Relaxed structures from a DFT study of these cases:
- the reaction N-H* + MoO2Cl2 → N-MoO2Cl* + HCl on AlN(0001), with NH2 on three in four of the top Al atoms and NH3 on the rest
- the reaction N-H* + MoO2Cl2 → N-MoOCl2(OH)* on AlN(0001), with NH2 on three in four of the top Al atoms and NH3 on the rest
- MoO2Cl2 adsorbed on AlN(0001), with NH2 on three in four of the top Al atoms and NH3 on the rest

They can include metastable forms and reference structures, such as a clean host or a free molecule. Learned potentials proposed many of the starting structures, and made any amorphous part.

A slab (Al48H36N60), relaxed in r2SCAN+rVV10 with the first 57 atoms held:
144
Lattice="10.7517 0 0 -5.3759 9.3113 0 0 0 30" pbc="T T F"
H 1.787 0.009 6
H -0.886 1.552 6
H 1.786 3.095 6
H 7.163 3.113 6
H 4.49 4.656 6
H 1.787 6.216 6
H 7.163 6.199 6
H -0.885 7.759 6
H 1.787 9.303 6
N 7.169 0.002 7.022
N 4.48 1.552 7.023
N 9.854 1.552 7.022
N 1.793 3.106 7.022
N 7.169 3.103 7.022
N -0.896 4.656 7.023
N 4.478 4.656 7.022
N -3.583 6.209 7.023
N 1.793 6.206 7.022
N -0.897 7.76 7.023
N 4.48 7.759 7.023
N -3.583 9.31 7.023
Al 3.621 0.063 7.587
Al 0.896 1.552 7.617
Al 6.199 1.552 7.587
Al 3.62 3.04 7.587
Al -1.755 3.167 7.587
Al 0.823 4.656 7.587
Al 6.272 4.656 7.617
Al -1.755 6.144 7.587
Al 3.62 6.271 7.587
Al 0.896 7.76 7.617
Al 6.199 7.759 7.587
Al 3.621 9.248 7.587
N 3.584 0 9.482
N 8.96 0 9.482
N 0.896 1.552 9.482
N 6.272 1.552 9.482
N -1.792 3.104 9.482
N 3.584 3.104 9.482
N 0.896 4.656 9.482
N 6.272 4.656 9.482
N -1.792 6.208 9.482
N 3.584 6.208 9.482
N -4.48 7.759 9.482
N 0.896 7.759 9.482
Al 1.792 0 10.07
Al 7.168 0 10.07
Al -0.896 1.552 10.07
Al 4.48 1.552 10.07
Al 1.792 3.104 10.07
Al 7.168 3.104 10.07
Al -0.896 4.656 10.07
Al 4.48 4.656 10.07
Al -3.584 6.208 10.07
Al 1.792 6.208 10.07
Al -0.896 7.759 10.07
Al 4.48 7.759 10.07
N 9.854 1.552 11.949
N 1.788 3.106 11.947
N 4.487 4.654 11.946
N 1.791 0.005 11.954
N 4.483 1.553 11.955
N 7.172 3.109 11.952
N -0.896 4.654 11.956
N 1.787 6.211 11.951
N 7.169 6.203 11.952
N -0.893 7.755 11.953
N 4.479 7.758 11.955
N 1.786 9.308 11.95
Al -4.476 7.753 12.55
Al 8.952 0.004 12.562
Al 0.888 1.562 12.563
Al 6.283 1.558 12.564
Al -1.788 3.105 12.586
Al 3.579 3.11 12.552
Al 0.892 4.659 12.578
Al 6.276 4.654 12.581
Al -1.789 6.201 12.581
Al 3.578 6.198 12.554
Al 0.895 7.759 12.584
Al -1.785 9.307 12.55
N 3.585 0.003 14.439
N 0.892 1.56 14.439
N 6.278 1.565 14.447
N 3.582 3.106 14.429
N 3.581 6.191 14.431
N -4.478 7.763 14.437
N 3.57 9.301 14.441
N -1.779 3.092 14.468
N 0.905 4.657 14.458
N 6.275 4.656 14.459
N -1.792 6.202 14.461
N 0.891 7.761 14.465
Al 1.782 0.008 14.966
Al 4.483 1.56 14.96
Al 4.471 7.747 14.966
Al 7.155 0.002 15.078
Al 9.859 1.531 15.088
Al 1.799 3.106 15.065
Al 7.19 3.117 15.091
Al -0.884 4.645 15.107
Al 4.486 4.649 15.058
Al -3.581 6.205 15.083
Al 1.793 6.21 15.073
Al -0.903 7.749 15.087
N 1.896 0.077 16.9
N 6.999 0.1 16.924
N 9.965 1.245 16.92
N 4.568 1.665 16.904
N 1.889 2.94 16.919
N 7.309 3.143 16.922
N 4.554 4.53 16.921
N -0.729 4.558 16.944
N 1.906 6.34 16.936
N 7.029 6.274 16.939
N 4.487 7.671 16.895
N -1.055 7.862 16.944
H 1.904 1.109 17.115
H 4.667 2.688 17.121
H 5.395 1.126 17.203
H 5.321 7.124 17.187
H 3.61 7.204 17.194
H 4.532 8.644 17.235
H -2.604 8.882 17.17
H 7.248 1.022 17.275
H 9.053 1.151 17.349
H 5.365 5.03 17.272
H 7.265 5.351 17.3
H 1.145 6.879 17.333
H 3.767 1.335 17.424
H -0.308 1.968 17.443
H 8.196 2.992 17.378
H 1.056 3.326 17.359
H 2.692 3.346 17.38
H 3.774 4.964 17.399
H -0.036 5.17 17.352
H 1.904 5.454 17.428
H -3.078 6.911 17.39
H -1.084 6.951 17.388
H -0.28 8.376 17.359
H -4.275 9.016 17.403
H -1.566 4.627 17.504
H 2.031 8.708 17.525
H 6.588 3.323 17.601

A slab (Al48Cl2H36MoN60O2), relaxed in r2SCAN+rVV10 with the first 57 atoms held:
149
Lattice="10.7517 0 0 -5.3759 9.3113 0 0 0 30" pbc="T T F"
H 1.787 0.009 6
H -0.886 1.552 6
H 1.786 3.095 6
H 7.163 3.113 6
H 4.49 4.656 6
H 1.787 6.216 6
H 7.163 6.199 6
H -0.885 7.759 6
H 1.787 9.303 6
N 7.169 0.002 7.022
N 4.48 1.552 7.023
N 9.854 1.552 7.022
N 1.793 3.106 7.022
N 7.169 3.103 7.022
N -0.896 4.656 7.023
N 4.478 4.656 7.022
N -3.583 6.209 7.023
N 1.793 6.206 7.022
N -0.897 7.76 7.023
N 4.48 7.759 7.023
N -3.583 9.31 7.023
Al 3.621 0.063 7.587
Al 0.896 1.552 7.617
Al 6.199 1.552 7.587
Al 3.62 3.04 7.587
Al -1.755 3.167 7.587
Al 0.823 4.656 7.587
Al 6.272 4.656 7.617
Al -1.755 6.144 7.587
Al 3.62 6.271 7.587
Al 0.896 7.76 7.617
Al 6.199 7.759 7.587
Al 3.621 9.248 7.587
N 3.584 0 9.482
N 8.96 0 9.482
N 0.896 1.552 9.482
N 6.272 1.552 9.482
N -1.792 3.104 9.482
N 3.584 3.104 9.482
N 0.896 4.656 9.482
N 6.272 4.656 9.482
N -1.792 6.208 9.482
N 3.584 6.208 9.482
N -4.48 7.759 9.482
N 0.896 7.759 9.482
Al 1.792 0 10.07
Al 7.168 0 10.07
Al -0.896 1.552 10.07
Al 4.48 1.552 10.07
Al 1.792 3.104 10.07
Al 7.168 3.104 10.07
Al -0.896 4.656 10.07
Al 4.48 4.656 10.07
Al -3.584 6.208 10.07
Al 1.792 6.208 10.07
Al -0.896 7.759 10.07
Al 4.48 7.759 10.07
N 1.798 0.009 11.949
N -0.894 1.554 11.947
N 1.788 3.104 11.946
N 7.169 3.106 11.948
N 4.483 4.649 11.945
N -0.894 7.756 11.949
N 4.482 7.76 11.948
N 4.477 1.548 11.959
N -0.897 4.66 11.964
N -3.582 6.203 11.95
N 1.79 6.217 11.953
N 1.785 9.305 11.959
Al 8.963 0.003 12.549
Al -4.471 7.764 12.548
Al 0.896 1.557 12.577
Al 6.271 1.559 12.557
Al 3.576 3.104 12.568
Al 8.959 3.101 12.567
Al 0.905 4.658 12.566
Al 6.27 4.654 12.575
Al -1.794 6.218 12.579
Al 3.589 6.2 12.555
Al 0.881 7.754 12.586
Al -1.788 9.298 12.578
N 0.887 1.56 14.446
N 6.277 1.559 14.443
N 3.572 3.092 14.446
N 6.27 4.647 14.445
N 0.909 4.672 14.444
N 3.603 6.199 14.426
N -4.47 7.772 14.413
N 3.581 9.31 14.432
N -1.789 3.105 14.455
N -1.794 6.222 14.476
N 0.872 7.762 14.482
N -1.777 9.285 14.468
Al 4.482 1.544 14.991
Al -0.887 4.662 14.975
Al 4.497 7.754 14.968
Al 1.796 9.308 14.978
Al 1.787 0.014 15.056
Al -0.891 1.549 15.086
Al 1.777 3.107 15.099
Al 7.177 3.118 15.084
Al 4.484 4.64 15.079
Al 1.82 6.224 15.07
Al 7.141 6.211 15.063
Al -0.907 7.749 15.169
N 1.897 0.157 16.867
N 7.193 0.158 16.899
N 9.889 1.413 16.934
N 4.372 1.585 16.906
N 7.178 2.973 16.936
N 1.628 3.171 16.926
N 4.483 4.466 16.915
N -0.79 4.721 16.906
N 6.923 6.215 16.876
N 1.965 6.364 16.875
N 4.552 7.791 16.891
H 3.402 1.242 17.088
H 7.129 1.194 17.115
N -0.91 7.735 17.1
H 4.441 2.579 17.172
H -0.004 5.325 17.166
H 5.384 7.228 17.169
H 3.691 7.357 17.241
H 4.641 8.772 17.208
H -0.061 1.904 17.32
H -0.542 3.803 17.273
H 6.326 3.336 17.356
H 1.638 4.034 17.447
H 3.604 4.218 17.35
H -1.595 5.091 17.416
H 6.984 5.336 17.368
H 2.608 5.77 17.376
H -3.33 6.88 17.449
H -2.894 8.815 17.367
H 1.044 9.003 17.365
H 2.652 9.129 17.359
H 1.096 0.337 17.452
H 9.088 1.682 17.486
H 1.91 2.409 17.525
H 7.941 3.318 17.5
H 4.975 5.127 17.5
H 4.95 1.062 17.576
H 1.337 6.759 17.562
Mo -0.817 7.743 18.862
O 5.392 0.205 19.119
O 0.606 6.894 19.278
Cl -2.156 5.867 19.539
H 4.899 0.716 19.771
Cl -2.606 8.937 20.02

A slab (Al48H36N60), relaxed in r2SCAN+rVV10 with the first 57 atoms held:
144
Lattice="10.7517 0 0 -5.3759 9.3113 0 0 0 30" pbc="T T F"
H 1.787 0.009 6
H -0.886 1.552 6
H 1.786 3.095 6
H 7.163 3.113 6
H 4.49 4.656 6
H 1.787 6.216 6
H 7.163 6.199 6
H -0.885 7.759 6
H 1.787 9.303 6
N 7.169 0.002 7.022
N 4.48 1.552 7.023
N 9.854 1.552 7.022
N 1.793 3.106 7.022
N 7.169 3.103 7.022
N -0.896 4.656 7.023
N 4.478 4.656 7.022
N -3.583 6.209 7.023
N 1.793 6.206 7.022
N -0.897 7.76 7.023
N 4.48 7.759 7.023
N -3.583 9.31 7.023
Al 3.621 0.063 7.587
Al 0.896 1.552 7.617
Al 6.199 1.552 7.587
Al 3.62 3.04 7.587
Al -1.755 3.167 7.587
Al 0.823 4.656 7.587
Al 6.272 4.656 7.617
Al -1.755 6.144 7.587
Al 3.62 6.271 7.587
Al 0.896 7.76 7.617
Al 6.199 7.759 7.587
Al 3.621 9.248 7.587
N 3.584 0 9.482
N 8.96 0 9.482
N 0.896 1.552 9.482
N 6.272 1.552 9.482
N -1.792 3.104 9.482
N 3.584 3.104 9.482
N 0.896 4.656 9.482
N 6.272 4.656 9.482
N -1.792 6.208 9.482
N 3.584 6.208 9.482
N -4.48 7.759 9.482
N 0.896 7.759 9.482
Al 1.792 0 10.07
Al 7.168 0 10.07
Al -0.896 1.552 10.07
Al 4.48 1.552 10.07
Al 1.792 3.104 10.07
Al 7.168 3.104 10.07
Al -0.896 4.656 10.07
Al 4.48 4.656 10.07
Al -3.584 6.208 10.07
Al 1.792 6.208 10.07
Al -0.896 7.759 10.07
Al 4.48 7.759 10.07
N 1.791 0.006 11.948
N -0.889 1.552 11.947
N 7.165 3.109 11.947
N 7.164 6.204 11.948
N -0.89 7.758 11.948
N 1.789 9.306 11.947
N 4.478 1.553 11.957
N 1.79 3.103 11.954
N -0.894 4.657 11.957
N 4.482 4.654 11.954
N 1.793 6.21 11.954
N 4.48 7.757 11.957
Al 8.957 0.005 12.555
Al 0.898 1.553 12.583
Al 6.277 1.552 12.555
Al 3.58 3.107 12.571
Al 8.957 3.099 12.555
Al 0.901 4.658 12.571
Al 6.27 4.657 12.583
Al -1.797 6.212 12.559
Al 3.584 6.202 12.571
Al -4.473 7.762 12.559
Al 0.896 7.757 12.583
Al -1.793 9.304 12.559
N 8.958 0.007 14.431
N 6.279 1.551 14.431
N 8.956 3.099 14.431
N -1.803 6.211 14.437
N -4.471 7.768 14.438
N -1.789 9.3 14.438
N 0.899 1.554 14.463
N 3.578 3.1 14.46
N 0.896 4.664 14.46
N 6.269 4.657 14.463
N 3.591 6.204 14.46
N 0.896 7.755 14.463
Al 4.488 1.541 14.976
Al -0.909 4.654 14.975
Al 4.485 7.772 14.976
Al 1.8 0.008 15.073
Al 7.169 0.002 15.069
Al 9.854 1.552 15.069
Al 1.781 3.106 15.091
Al 7.17 3.102 15.069
Al 4.484 4.644 15.092
Al 1.8 6.216 15.09
Al 7.158 6.21 15.073
Al -0.893 7.749 15.073
N 7.106 0.001 16.929
N 1.882 0.083 16.934
N -0.865 1.497 16.929
N 4.529 1.453 16.913
N 1.651 3.148 16.938
N 7.202 3.156 16.929
N 4.514 4.512 16.939
N -1.002 4.663 16.912
N 7.054 6.243 16.934
N 1.906 6.306 16.937
N -0.867 7.641 16.934
N 4.541 7.849 16.912
H 5.375 0.915 17.187
H 3.664 0.98 17.227
H -0.067 2.059 17.228
H 6.317 3.566 17.229
H -1.888 4.197 17.189
H -0.981 5.648 17.227
H 5.383 7.337 17.227
H 1.816 8.339 17.228
H 4.585 8.85 17.188
H 1.087 0.575 17.328
H 4.592 2.396 17.298
H -0.213 4.138 17.295
H 7.025 5.308 17.328
H 3.692 7.432 17.297
H -0.039 8.074 17.326
H 7.887 0.458 17.385
H 9.1 1.942 17.386
H 7.208 2.25 17.383
H 1.784 4.038 17.397
H 3.684 4.174 17.403
H 2.622 5.753 17.385
H -2.887 6.659 17.379
H -1.627 8.139 17.385
H -3.537 8.485 17.382
H 2.028 2.412 17.519
H 4.966 5.203 17.522
H 1.085 6.333 17.526

A slab (Al48ClH35MoN60O2), relaxed in r2SCAN+rVV10 with the first 57 atoms held:
147
Lattice="10.7517 0 0 -5.3759 9.3113 0 0 0 30" pbc="T T F"
H 1.787 0.009 6
H -0.886 1.552 6
H 1.786 3.095 6
H 7.163 3.113 6
H 4.49 4.656 6
H 1.787 6.216 6
H 7.163 6.199 6
H -0.885 7.759 6
H 1.787 9.303 6
N 7.169 0.002 7.022
N 4.48 1.552 7.023
N 9.854 1.552 7.022
N 1.793 3.106 7.022
N 7.169 3.103 7.022
N -0.896 4.656 7.023
N 4.478 4.656 7.022
N -3.583 6.209 7.023
N 1.793 6.206 7.022
N -0.897 7.76 7.023
N 4.48 7.759 7.023
N -3.583 9.31 7.023
Al 3.621 0.063 7.587
Al 0.896 1.552 7.617
Al 6.199 1.552 7.587
Al 3.62 3.04 7.587
Al -1.755 3.167 7.587
Al 0.823 4.656 7.587
Al 6.272 4.656 7.617
Al -1.755 6.144 7.587
Al 3.62 6.271 7.587
Al 0.896 7.76 7.617
Al 6.199 7.759 7.587
Al 3.621 9.248 7.587
N 3.584 0 9.482
N 8.96 0 9.482
N 0.896 1.552 9.482
N 6.272 1.552 9.482
N -1.792 3.104 9.482
N 3.584 3.104 9.482
N 0.896 4.656 9.482
N 6.272 4.656 9.482
N -1.792 6.208 9.482
N 3.584 6.208 9.482
N -4.48 7.759 9.482
N 0.896 7.759 9.482
Al 1.792 0 10.07
Al 7.168 0 10.07
Al -0.896 1.552 10.07
Al 4.48 1.552 10.07
Al 1.792 3.104 10.07
Al 7.168 3.104 10.07
Al -0.896 4.656 10.07
Al 4.48 4.656 10.07
Al -3.584 6.208 10.07
Al 1.792 6.208 10.07
Al -0.896 7.759 10.07
Al 4.48 7.759 10.07
N 1.792 0.007 11.947
N 7.167 0.001 11.947
N 7.162 6.202 11.946
N -0.891 7.759 11.944
N -0.892 1.549 11.951
N 4.483 1.554 11.963
N 1.794 3.1 11.951
N 7.161 3.105 11.954
N -0.899 4.651 11.951
N 4.483 4.654 11.951
N 1.791 6.213 11.959
N 4.48 7.763 11.953
Al 0.894 4.648 12.548
Al 8.953 0.005 12.572
Al 6.281 1.548 12.582
Al 0.897 1.553 12.583
Al 3.584 3.107 12.576
Al 8.952 3.094 12.563
Al 6.27 4.654 12.588
Al -1.798 6.21 12.551
Al 3.594 6.206 12.553
Al -4.474 7.763 12.557
Al 0.894 7.775 12.572
Al -1.793 9.306 12.559
N 8.952 3.093 14.437
N 0.889 4.654 14.435
N -1.799 6.205 14.422
N 3.59 6.209 14.44
N -4.474 7.768 14.431
N -1.788 9.298 14.434
N 6.284 1.538 14.474
N 0.902 1.56 14.458
N 3.584 3.104 14.47
N 6.262 4.658 14.466
N 0.898 7.771 14.452
N 3.575 9.309 14.453
Al 1.782 6.208 14.939
Al 4.488 1.536 14.997
Al -0.917 4.648 14.977
Al 4.488 7.767 14.992
Al 1.8 0.007 15.065
Al 9.857 1.547 15.082
Al 1.782 3.105 15.094
Al 7.17 3.107 15.103
Al 4.481 4.651 15.096
Al -3.585 6.214 15.065
Al -0.902 7.744 15.064
Al 1.804 9.309 15.147
N 1.889 0.146 16.911
N -0.799 1.436 16.904
N 4.367 1.455 16.914
N 1.647 3.196 16.941
N 7.204 3.262 16.926
N -0.944 4.665 16.907
N 1.92 6.234 16.86
N 7.077 6.25 16.916
N -0.768 7.592 16.9
N 4.667 7.839 16.919
N 4.374 4.795 16.951
N 1.859 9.17 17.007
H 3.409 1.064 17.12
H 2.825 5.76 17.104
H 1.974 7.23 17.128
H 5.563 7.357 17.148
H 4.734 8.856 17.135
H -1.828 4.228 17.218
H -0.905 5.657 17.21
H 0.091 8.043 17.204
H 1.015 0.517 17.278
H -0.144 4.121 17.259
H 7.156 5.301 17.275
H 5.021 0.84 17.405
H -0.186 2.104 17.354
H 1.819 2.326 17.432
H 4.465 2.352 17.372
H 6.335 3.548 17.36
H 5.116 5.316 17.408
H 1.17 5.852 17.422
H -2.948 6.758 17.401
H 9.13 1.38 17.49
H 7.606 2.57 17.548
H 2.15 3.905 17.452
H 3.962 7.463 17.544
H -1.454 7.965 17.542
H -3.295 8.64 17.473
H 4.07 4.084 17.598
Mo 7.181 0.071 18.791
O 5.518 0.259 19.225
O 8.062 1.499 19.194
Cl 2.747 7.49 19.767

A slab (Al48Cl2H36MoN60O2), relaxed in r2SCAN+rVV10 with the first 57 atoms held:
149
Lattice="10.7517 0 0 -5.3759 9.3113 0 0 0 30" pbc="T T F"
H 1.787 0.009 6
H -0.886 1.552 6
H 1.786 3.095 6
H 7.163 3.113 6
H 4.49 4.656 6
H 1.787 6.216 6
H 7.163 6.199 6
H -0.885 7.759 6
H 1.787 9.303 6
N 7.169 0.002 7.022
N 4.48 1.552 7.023
N 9.854 1.552 7.022
N 1.793 3.106 7.022
N 7.169 3.103 7.022
N -0.896 4.656 7.023
N 4.478 4.656 7.022
N -3.583 6.209 7.023
N 1.793 6.206 7.022
N -0.897 7.76 7.023
N 4.48 7.759 7.023
N -3.583 9.31 7.023
Al 3.621 0.063 7.587
Al 0.896 1.552 7.617
Al 6.199 1.552 7.587
Al 3.62 3.04 7.587
Al -1.755 3.167 7.587
Al 0.823 4.656 7.587
Al 6.272 4.656 7.617
Al -1.755 6.144 7.587
Al 3.62 6.271 7.587
Al 0.896 7.76 7.617
Al 6.199 7.759 7.587
Al 3.621 9.248 7.587
N 3.584 0 9.482
N 8.96 0 9.482
N 0.896 1.552 9.482
N 6.272 1.552 9.482
N -1.792 3.104 9.482
N 3.584 3.104 9.482
N 0.896 4.656 9.482
N 6.272 4.656 9.482
N -1.792 6.208 9.482
N 3.584 6.208 9.482
N -4.48 7.759 9.482
N 0.896 7.759 9.482
Al 1.792 0 10.07
Al 7.168 0 10.07
Al -0.896 1.552 10.07
Al 4.48 1.552 10.07
Al 1.792 3.104 10.07
Al 7.168 3.104 10.07
Al -0.896 4.656 10.07
Al 4.48 4.656 10.07
Al -3.584 6.208 10.07
Al 1.792 6.208 10.07
Al -0.896 7.759 10.07
Al 4.48 7.759 10.07
N 1.792 0.006 11.944
N 7.164 3.109 11.95
N 1.795 6.21 11.949
N 7.161 6.208 11.948
N -0.892 7.759 11.948
N 1.788 9.307 11.946
N -0.893 1.552 11.953
N 4.48 1.552 11.961
N 1.791 3.102 11.958
N -0.897 4.658 11.951
N 4.483 4.652 11.953
N 4.484 7.756 11.957
Al 0.9 1.544 12.57
Al 6.278 1.551 12.565
Al 3.587 3.108 12.57
Al 8.954 3.108 12.553
Al 0.897 4.664 12.558
Al 6.27 4.66 12.587
Al -1.801 6.213 12.557
Al 3.587 6.2 12.575
Al -4.47 7.768 12.574
Al 0.897 7.756 12.578
Al -1.797 9.304 12.567
Al 3.578 9.305 12.55
N 6.279 1.55 14.449
N -1.794 3.108 14.437
N 0.893 4.664 14.443
N -1.804 6.207 14.429
N 0.903 7.753 14.45
N -1.796 9.301 14.444
N 3.577 9.308 14.429
N 0.891 1.549 14.456
N 3.573 3.097 14.468
N 6.271 4.659 14.461
N 3.595 6.199 14.456
N -4.466 7.788 14.454
Al 4.475 1.536 14.988
Al 9.851 1.548 14.986
Al 1.777 3.1 15.01
Al -0.902 4.669 14.983
Al 4.489 7.767 14.985
Al 1.809 0.013 15.149
Al 7.163 3.112 15.079
Al 4.486 4.643 15.122
Al 1.803 6.22 15.096
Al 7.159 6.218 15.085
Al -0.893 7.747 15.065
Al 1.783 9.304 15.079
N 4.653 1.411 16.891
N 9.583 1.599 16.874
N 7.185 3.249 16.928
N 1.67 3.277 16.909
N 4.469 4.606 16.943
N -1.024 4.793 16.928
N 1.936 6.198 16.932
N 7.015 6.343 16.904
N -0.765 7.599 16.884
N 4.555 7.702 16.899
N 1.967 9.296 16.927
N 1.895 0.172 16.975
H 4.687 0.415 17.134
H 8.794 0.905 17.053
H 5.542 1.849 17.135
H 9.152 2.488 17.109
H 1.557 4.287 17.086
H -0.956 5.837 17.105
H 5.388 7.096 17.103
H -1.97 4.464 17.184
H 6.363 3.755 17.253
H 2.724 5.694 17.335
H -3.467 7.216 17.346
H 3.729 7.243 17.281
H 0.093 7.898 17.326
H 2.132 8.357 17.28
H 5.075 5.238 17.449
H 0.99 2.745 17.491
H 2.498 3.046 17.483
H -1.51 7.815 17.538
H 4.74 8.519 17.476
H 6.733 0.419 17.603
H -0.439 1.485 17.631
H 3.992 1.8 17.591
H 7.371 2.525 17.608
H 4.118 3.944 17.624
H -0.373 4.331 17.553
H 7.208 5.605 17.564
H 1.223 6.367 17.624
Mo 1.639 0.356 18.734
O 0.529 1.748 18.848
O -4.769 8.365 19.167
Cl 3.314 2.5 19.356
Cl -1.816 8.633 19.75

A slab (Al48H36N60), relaxed in r2SCAN+rVV10 with the first 57 atoms held:
144
Lattice="10.7517 0 0 -5.3759 9.3113 0 0 0 30" pbc="T T F"
H 1.787 0.009 6
H -0.886 1.552 6
H 1.786 3.095 6
H 7.163 3.113 6
H 4.49 4.656 6
H 1.787 6.216 6
H 7.163 6.199 6
H -0.885 7.759 6
H 1.787 9.303 6
N 7.169 0.002 7.022
N 4.48 1.552 7.023
N 9.854 1.552 7.022
N 1.793 3.106 7.022
N 7.169 3.103 7.022
N -0.896 4.656 7.023
N 4.478 4.656 7.022
N -3.583 6.209 7.023
N 1.793 6.206 7.022
N -0.897 7.76 7.023
N 4.48 7.759 7.023
N -3.583 9.31 7.023
Al 3.621 0.063 7.587
Al 0.896 1.552 7.617
Al 6.199 1.552 7.587
Al 3.62 3.04 7.587
Al -1.755 3.167 7.587
Al 0.823 4.656 7.587
Al 6.272 4.656 7.617
Al -1.755 6.144 7.587
Al 3.62 6.271 7.587
Al 0.896 7.76 7.617
Al 6.199 7.759 7.587
Al 3.621 9.248 7.587
N 3.584 0 9.482
N 8.96 0 9.482
N 0.896 1.552 9.482
N 6.272 1.552 9.482
N -1.792 3.104 9.482
N 3.584 3.104 9.482
N 0.896 4.656 9.482
N 6.272 4.656 9.482
N -1.792 6.208 9.482
N 3.584 6.208 9.482
N -4.48 7.759 9.482
N 0.896 7.759 9.482
Al 1.792 0 10.07
Al 7.168 0 10.07
Al -0.896 1.552 10.07
Al 4.48 1.552 10.07
Al 1.792 3.104 10.07
Al 7.168 3.104 10.07
Al -0.896 4.656 10.07
Al 4.48 4.656 10.07
Al -3.584 6.208 10.07
Al 1.792 6.208 10.07
Al -0.896 7.759 10.07
Al 4.48 7.759 10.07
N 1.796 0.003 11.947
N 9.856 1.549 11.945
N 7.165 3.106 11.95
N 4.485 4.656 11.949
N 7.163 6.206 11.946
N 4.484 1.55 11.955
N 1.793 3.102 11.956
N -0.896 4.659 11.956
N 1.792 6.212 11.951
N -0.892 7.76 11.952
N 4.478 7.759 11.957
N 1.786 9.308 11.954
Al 3.588 0 12.576
Al 8.951 0.002 12.563
Al 0.891 1.543 12.559
Al 6.275 1.553 12.579
Al 3.596 3.103 12.559
Al 8.956 3.099 12.555
Al 0.899 4.663 12.553
Al 6.273 4.656 12.58
Al -1.802 6.216 12.561
Al 3.584 6.201 12.568
Al -4.475 7.762 12.56
Al 0.895 7.759 12.588
N 8.951 0.004 14.445
N 0.889 1.548 14.434
N -1.786 3.104 14.433
N 3.587 3.1 14.442
N 0.9 4.655 14.447
N -1.808 6.21 14.44
N -4.481 7.772 14.436
N 6.281 1.561 14.464
N 6.271 4.655 14.453
N 3.587 6.2 14.452
N 0.896 7.751 14.468
N -1.786 9.308 14.459
Al 1.795 3.09 14.95
Al -0.902 4.662 14.959
Al 4.479 7.765 14.968
Al 1.801 -0.001 15.081
Al 7.158 0.004 15.094
Al 4.487 1.547 15.066
Al 9.853 1.553 15.065
Al 7.177 3.118 15.083
Al 4.484 4.645 15.088
Al 1.799 6.214 15.101
Al 7.144 6.211 15.083
Al -0.897 7.751 15.083
N 7.239 0.058 16.943
N 9.848 1.467 16.924
N 4.376 1.586 16.939
N 1.845 2.98 16.903
N 7.3 3.287 16.933
N 4.367 4.638 16.932
N -0.981 4.754 16.899
N 1.909 6.209 16.94
N 6.956 6.323 16.914
N -0.852 7.582 16.936
N 4.479 7.754 16.907
N -3.572 9.262 16.925
H 2.741 2.478 17.125
H -0.995 5.787 17.116
H 8.957 1.012 17.172
H -1.88 4.281 17.16
H 5.3 7.19 17.195
H 3.613 7.306 17.228
H 0.943 0.309 17.331
H 4.423 0.647 17.322
H 1.083 2.413 17.275
H 1.879 3.907 17.325
H 2.661 5.65 17.344
H -3.542 7.25 17.262
H 4.547 8.69 17.308
H 2.556 0.435 17.392
H 6.513 0.574 17.417
H 5.155 2.086 17.352
H -0.934 2.332 17.448
H 7.519 2.444 17.45
H 6.483 3.711 17.356
H 4.278 3.769 17.436
H -0.211 4.356 17.42
H 5.08 5.197 17.391
H -1.696 7.855 17.426
H -0.069 8.051 17.374
H 1.943 8.465 17.395
H 7.331 5.614 17.526
H 1.144 6.366 17.577
